Relaxed surfaces of In2SbAs (P-4m2)

Miller indices refer to the conventional cell with roughly a = 4.5 Å, c = 6.3 Å. A slab's termination, or an adsorbate's site, needn't be the most stable one. Unless it was free, the lattice is the bulk crystal's, which may come from another functional.

A (001) slab (4 As, 8 In and 4 Sb atoms), relaxed in r2SCAN with the first 6 atoms held:
16
Lattice="6.3328 0 0 0 6.3328 0 0 0 27.0193" pbc="T T F"
Sb 0 0 11.819
Sb 3.166 3.166 11.819
In 1.583 1.583 13.51
In 4.75 4.75 13.51
As 3.166 0 14.989
As 0 3.166 14.989
In 4.75 4.75 8.384
As 2.99 0.177 8.522
As 0.177 2.99 8.522
In 4.75 1.583 10.105
In 1.583 4.75 10.105
In 4.75 1.583 16.487
In 1.583 4.75 16.487
Sb 3.479 3.479 18.265
Sb 6.021 6.021 18.265
In 1.583 1.583 18.416

A (112) slab (7 As, 14 In and 7 Sb atoms), relaxed in r2SCAN:
28
Lattice="6.3328 0 0 0 8.9608 0 0 0 27.9309" pbc="T T F"
Sb 0.14 4.562 6.871
As 0.082 8.864 7.105
In 5.252 2.173 7.719
In 5.005 6.763 7.821
In 1.421 4.567 9.416
In 1.509 8.871 9.355
Sb 3.064 2.264 9.461
As 3.047 6.694 9.569
Sb 6.273 0.023 11.717
As 6.25 4.465 11.675
In 4.695 6.65 11.701
In 4.635 2.316 11.803
In 1.477 4.409 13.861
As 3.066 2.252 13.965
Sb 3.059 6.733 13.965
In 1.477 0.096 14.07
In 4.635 2.189 16.128
Sb 6.273 4.481 16.214
In 4.695 6.815 16.23
As 6.25 0.04 16.256
As 3.047 6.771 18.362
Sb 3.064 2.241 18.47
In 1.421 8.899 18.515
In 1.509 4.594 18.575
In 5.005 6.703 20.11
In 5.252 2.331 20.212
As 0.082 4.601 20.826
Sb 0.14 8.903 21.06

A (100) slab (3 As, 6 In and 3 Sb atoms), relaxed in r2SCAN with the first 4 atoms held:
12
Lattice="4.478 0 0 0 6.3396 0 0 0 25.5349" pbc="T T F"
Sb 0 0 11.648
In 2.239 1.691 11.648
As 2.239 3.17 13.887
In 0 4.649 13.887
Sb 0 6.193 6.833
In 2.239 1.231 7.782
In 0 4.735 9.283
As 2.239 3.237 9.472
Sb 0 0.024 16.141
In 2.239 1.722 16.148
In 0 4.213 17.932
As 2.239 2.937 18.521

A (311) slab (8 As, 16 In and 8 Sb atoms), relaxed in r2SCAN with the first 12 atoms held:
32
Lattice="7.7616 0 0 -0.0112 11.8512 0 0 0 25.0274" pbc="T T F"
In 1.202 6.828 10.579
As 6.464 5.924 10.947
In 0.078 10.947 11.316
Sb 5.167 10.157 11.638
In 6.381 3.441 11.961
As 3.881 2.538 12.329
In 5.256 7.56 12.698
Sb 2.583 6.77 13.02
In 3.797 0.055 13.343
As 1.286 11.003 13.711
In 2.673 4.174 14.08
Sb 0 3.384 14.402
Sb 4.928 8.417 7.087
In 7.117 9.898 7.928
As 3.638 0.834 8.035
In 6.199 0.697 8.333
Sb 2.352 5.086 8.617
In 4.777 6.376 8.955
In 3.742 10.209 9.059
As 1.281 9.298 9.632
In 2.836 2.591 9.854
Sb 0.111 1.768 10.286
In 1.285 8.594 14.878
As 6.404 7.565 15.166
In 0.332 0.778 15.503
In 5.911 4.999 15.749
Sb 5.404 11.837 15.719
In 4.657 9.219 16.3
As 3.563 4.281 16.631
In 3.567 1.66 16.892
Sb 2.136 9.384 17.538
As 1.584 0.167 17.77

A (110) slab (5 As, 10 In and 5 Sb atoms), relaxed in r2SCAN:
20
Lattice="6.3396 0 0 0 6.3328 0 0 0 30.172" pbc="T T F"
In 4.762 1.445 8.492
Sb 0.235 3.436 8.49
As 2.923 6.12 8.81
In 1.657 1.679 10.324
In 4.666 4.674 10.326
Sb 6.332 0.015 11.892
As 3.174 3.166 11.958
In 4.653 1.575 13.515
In 1.696 4.784 13.493
As 3.17 0.009 15.086
Sb 0 3.191 15.086
In 1.687 1.575 16.657
In 4.644 4.784 16.679
As 3.166 3.166 18.214
Sb 0.008 0.015 18.28
In 4.683 1.679 19.848
In 1.674 4.674 19.845
As 3.417 6.12 21.362
In 1.578 1.445 21.68
Sb 6.105 3.436 21.682

A (311) slab (8 As, 16 In and 8 Sb atoms), relaxed in r2SCAN with the first 12 atoms held:
32
Lattice="7.7616 0 0 -0.0112 11.8512 0 0 0 25.0736" pbc="T T F"
In 5.256 7.56 10.671
Sb 2.583 6.77 10.994
In 3.797 0.055 11.316
As 1.286 11.003 11.685
In 2.673 4.174 12.053
Sb 0 3.384 12.376
In 1.202 8.52 12.698
As 6.464 7.616 13.067
In 0.089 0.788 13.435
Sb 5.167 11.849 13.758
In 6.381 5.133 14.08
As 3.881 4.23 14.449
As 0.943 9.412 7.417
Sb 7.512 1.806 7.841
In 3.099 10.791 7.864
In 2.455 1.698 8.402
As 6.24 5.995 8.787
In 0.743 7.276 8.895
In 0.003 11.167 9.251
Sb 5.179 10.14 9.607
In 6.523 3.559 9.813
As 3.97 2.586 10.372
In 5.331 9.298 14.877
Sb 2.575 8.453 15.244
In 4.039 1.747 15.596
As 1.483 0.928 15.735
In 2.096 5.696 15.706
In 0.815 10.336 16.394
Sb 7.383 5.164 16.832
In 7.408 2.362 16.915
As 6.203 10.02 17.367
Sb 5.407 0.686 17.942

A (210) slab (14 As, 28 In and 14 Sb atoms), relaxed in r2SCAN:
56
Lattice="10.013 0 0 0 12.6793 0 0 0 28.3582" pbc="T T F"
As 1.57 8.937 7.359
Sb 3.788 0.085 7.771
Sb 3.431 7.036 7.754
In 6.313 11.659 8.066
In 8.091 1.073 8.695
In 9.426 8.301 8.676
As 6.81 3.308 8.979
In 2.298 10.822 9.143
As 7.074 9.41 9.252
In 2.318 5.249 9.617
In 4.862 1.697 9.912
In 4.876 7.954 10.078
Sb 0.179 12.555 10.096
Sb 9.824 6.159 10.381
As 3.002 3.208 11.161
In 7.789 4.314 11.18
In 8.113 10.965 11.249
As 3.062 9.492 11.314
Sb 5.992 0.016 12.038
In 0.971 1.684 12.098
Sb 5.989 6.287 12.094
In 1.008 8.016 12.22
As 8.977 3.075 13.192
In 3.995 4.661 13.204
As 9.008 9.454 13.242
In 4.1 10.996 13.229
Sb 2.027 12.678 14.116
In 7.003 1.56 14.178
Sb 1.979 6.338 14.242
In 7.015 7.9 14.181
As 5.01 3.115 15.117
In 9.918 4.657 15.129
As 5.041 9.415 15.166
In 0.011 11.001 15.154
In 2.997 1.677 16.138
Sb 8.027 6.356 16.32
In 3.034 8.023 16.26
Sb 8.029 12.627 16.264
As 0.943 3.153 17.044
In 5.906 4.625 17.109
As 1.003 9.548 17.197
In 6.229 10.654 17.178
Sb 4.194 12.499 17.977
In 9.142 1.615 18.28
Sb 3.826 6.215 18.262
In 9.156 8.036 18.446
In 1.687 11.588 18.741
As 6.944 3.071 19.106
In 1.707 4.482 19.215
As 7.208 9.648 19.379
In 4.593 1.961 19.683
In 5.928 7.413 19.663
In 7.705 5.32 20.292
Sb 0.574 0.697 20.604
Sb 0.217 6.425 20.587
As 2.435 2.598 20.999

A (210) slab (14 As, 28 In and 14 Sb atoms), relaxed in r2SCAN:
56
Lattice="10.013 0 0 0 12.6793 0 0 0 28.3582" pbc="T T F"
Sb 4.869 5.594 7.214
As 6.55 3.656 8.014
In 9.278 8.661 7.959
As 6.899 9.676 8.061
Sb 9.89 0.239 8.717
In 2.597 5.055 8.724
In 1.31 10.538 8.7
Sb 0.018 6.148 9.028
In 5.283 7.834 9.06
In 5.125 2.188 9.592
In 8.083 11.076 10.029
As 3.104 9.267 10.148
In 7.904 4.592 10.173
As 2.869 3.133 10.479
In 0.764 1.48 11.062
Sb 5.986 12.662 11.088
In 0.987 7.871 11.158
Sb 6.083 6.384 11.325
As 8.941 3.109 12.149
As 9.07 9.528 12.109
In 3.96 10.925 12.065
In 4.068 4.698 12.33
Sb 1.986 12.658 13.1
In 6.949 1.666 13.172
Sb 1.955 6.278 13.26
In 7.113 8.097 13.255
As 5.001 9.507 14.092
In 9.931 4.553 14.191
In 0.082 10.893 14.168
As 5.012 3.167 14.266
In 2.9 1.757 15.103
Sb 8.058 12.618 15.098
In 3.064 8.005 15.186
Sb 8.027 6.319 15.258
In 5.945 11.038 16.028
As 0.943 3.188 16.25
As 1.072 9.449 16.209
In 6.053 4.585 16.294
Sb 3.93 0.045 17.034
In 9.026 1.531 17.2
Sb 4.027 6.322 17.27
In 9.249 7.819 17.296
As 7.144 9.473 17.88
As 6.909 2.928 18.211
In 2.109 10.932 18.185
In 1.93 4.736 18.329
In 4.888 8.527 18.767
In 4.73 1.494 19.298
Sb 9.995 12.488 19.33
Sb 0.123 6.578 19.641
In 7.416 11.395 19.635
In 8.703 4.199 19.658
As 3.114 3.336 20.297
As 3.463 9.995 20.344
In 0.735 2.321 20.4
Sb 5.144 11.933 21.144

A (310) slab (8 As, 16 In and 8 Sb atoms), relaxed in r2SCAN with the first 14 atoms held:
32
Lattice="6.3396 0 0 0 14.1606 0 0 0 27.0845" pbc="T T F"
In 4.649 6.372 11.418
In 1.691 13.453 11.418
As 3.17 4.248 12.126
Sb 0 11.328 12.126
In 4.649 2.124 12.834
In 1.691 9.204 12.834
As 3.17 0 13.542
Sb 0 7.08 13.542
In 1.691 4.956 14.25
In 4.649 12.036 14.25
Sb 0 2.832 14.958
As 3.17 9.912 14.958
In 1.691 0.708 15.666
In 4.649 7.788 15.666
Sb 6.043 9.757 7.584
In 1.536 11.531 8.44
Sb 6.042 5.518 9.043
In 1.117 7.882 9.208
As 3.382 12.938 9.361
In 4.623 10.63 9.979
Sb 6.129 1.228 10.501
In 1.143 3.648 10.566
As 3.162 8.507 10.741
As 2.945 5.834 16.449
Sb 0.007 12.721 16.411
In 4.189 3.542 16.62
In 1.592 10.438 17.05
As 2.87 1.628 17.885
Sb 0.192 8.082 17.912
In 4.142 13.538 17.929
In 4.767 9.979 18.677
As 2.883 11.571 19.182

A (211) slab (7 As, 14 In and 7 Sb atoms), relaxed in r2SCAN with the first 12 atoms held:
28
Lattice="7.7616 0 0 -2.5947 8.5769 0 0 0 26.3069" pbc="T T F"
In 3.797 1.219 10.989
In 2.673 5.404 11.053
As 1.297 0.387 11.499
Sb 0 4.676 11.499
In -1.381 6.677 12.899
In 0.089 2.284 12.963
Sb 5.178 1.556 13.408
As 3.881 5.845 13.408
In 3.797 3.557 14.808
In 2.673 7.742 14.872
As 1.297 2.725 15.318
Sb 0 7.014 15.318
Sb -0.245 2.37 7.279
As -1.608 6.66 7.569
In 0.508 8.125 7.736
In 2.454 2.357 7.865
In -1.247 4.416 8.935
In 0.046 0.116 9.051
Sb 2.61 7.774 9.579
As 3.974 3.548 9.674
In 1.485 0.486 16.84
In 0.147 4.678 16.835
As 4.069 8.265 17.131
Sb 5.143 3.883 17.365
In 4.804 1.204 18.199
In 3.403 5.96 18.181
As 1.028 5.771 19.191
Sb 0.161 8.32 19.388

A (320) slab (9 As, 18 In and 9 Sb atoms), relaxed in r2SCAN with the first 16 atoms held:
36
Lattice="6.3396 0 0 0 16.1455 0 0 0 27.3806" pbc="T T F"
In 4.649 3.726 11.517
As 3.17 11.799 11.517
In 1.691 6.831 12.138
Sb 0 14.904 12.138
As 3.17 1.863 12.759
In 4.649 9.936 12.759
Sb 0 4.968 13.38
In 1.691 13.041 13.38
In 4.649 0 14.001
As 3.17 8.073 14.001
In 1.691 3.105 14.622
Sb 0 11.178 14.622
In 4.649 6.21 15.243
As 3.17 14.283 15.243
Sb 0 1.242 15.864
In 1.691 9.315 15.864
Sb 6.045 12.227 8.178
In 1.514 14.177 8.552
As 3.351 15.771 9.091
Sb 6.044 2.289 9.375
In 1.558 4.202 9.739
In 1.12 10.767 10.201
As 3.395 5.797 10.302
In 4.605 13.681 10.26
Sb 6.095 8.438 10.729
In 1.626 0.738 10.902
As 2.904 4.586 16.505
In 4.667 12.456 16.515
In 1.588 15.374 17.094
In 4.149 2.443 17.17
Sb 0.264 7.149 17.253
In 4.76 9.054 17.672
As 2.946 10.789 17.763
Sb 0.194 13.349 18.591
In 4.742 15.344 18.826
As 2.87 0.863 18.879
